Relaxed structures: P4mm BaTiO3(110) on P42/mnm SnO2(100)

2 cells of BaTiO3(110) on 3 of SnO2(100), with [1-10] along [01-1]; the film is strained by +3.1% and −2.4% in the plane and +0.1% along its normal. The learned potential PET-MAD placed the film on the substrate, for up to three pairs of terminations. DFT then relaxed up to 6 Å on each side of the interface, with the rest of the substrate held and the rest of the film rigid, and the same atoms of each slab alone.

The strained slab of P4mm BaTiO3(110) alone (14 Ba, 42 O and 14 Ti atoms), relaxed in r2SCAN+rVV10:
70
Lattice="3.2048 4.7519 0 -6.4097 4.7519 0 0 0 33.6" pbc="T T F"
O 2.888 4.841 7.179
O -0.317 7.22 7.18
Ba -1.145 2.458 8.242
Ba -4.349 4.837 8.242
O 0.378 4.706 8.341
O -2.827 7.082 8.341
Ti 2.138 3.88 8.411
Ti -1.067 6.257 8.411
O 1.178 2.311 9.692
O -2.027 4.688 9.693
O 2.819 4.776 9.834
O -0.386 7.152 9.834
O -1.149 2.411 11.146
O -4.354 4.787 11.146
Ti 0.425 1.4 11.153
Ti -2.78 3.776 11.153
Ba 0.434 4.865 11.186
Ba -2.771 7.241 11.187
O 1.227 2.451 12.541
O -1.978 4.827 12.541
O 2.809 4.806 12.607
O -0.395 7.182 12.607
Ba -1.127 2.471 13.987
Ti 2.125 3.624 13.987
Ba -4.332 4.847 13.987
O 0.389 4.906 13.986
Ti -1.08 6 13.987
O -2.816 7.282 13.986
O 1.229 2.509 15.399
O -1.975 4.885 15.399
O 2.831 4.884 15.391
O -0.374 7.26 15.391
Ti 0.523 1.248 16.802
O -1.214 2.53 16.802
Ti -2.682 3.624 16.802
Ba 0.475 4.847 16.802
O -4.419 4.906 16.802
Ba -2.73 7.223 16.802
O 1.228 2.508 18.206
O -1.977 4.884 18.206
O 2.832 4.885 18.214
O -0.373 7.261 18.214
Ba -1.127 2.471 19.617
Ti 2.125 3.624 19.617
Ba -4.332 4.847 19.617
O 0.389 4.906 19.617
Ti -1.08 6 19.617
O -2.816 7.282 19.617
O 1.229 2.509 21.029
O -1.975 4.885 21.029
O 2.831 4.884 21.021
O -0.374 7.26 21.021
Ti 0.566 1.346 22.442
O -1.184 2.535 22.448
Ti -2.639 3.722 22.442
O -4.389 4.911 22.448
Ba 0.477 4.894 22.416
Ba -2.728 7.27 22.416
O 2.825 4.848 23.782
O -0.38 7.225 23.782
O 1.183 2.384 23.893
O -2.022 4.76 23.893
Ti 2.169 3.933 25.202
Ti -1.036 6.309 25.202
O 0.382 4.767 25.284
O -2.823 7.143 25.284
Ba -1.106 2.512 25.353
Ba -4.311 4.888 25.353
O 2.904 4.902 26.432
O -0.301 7.278 26.432
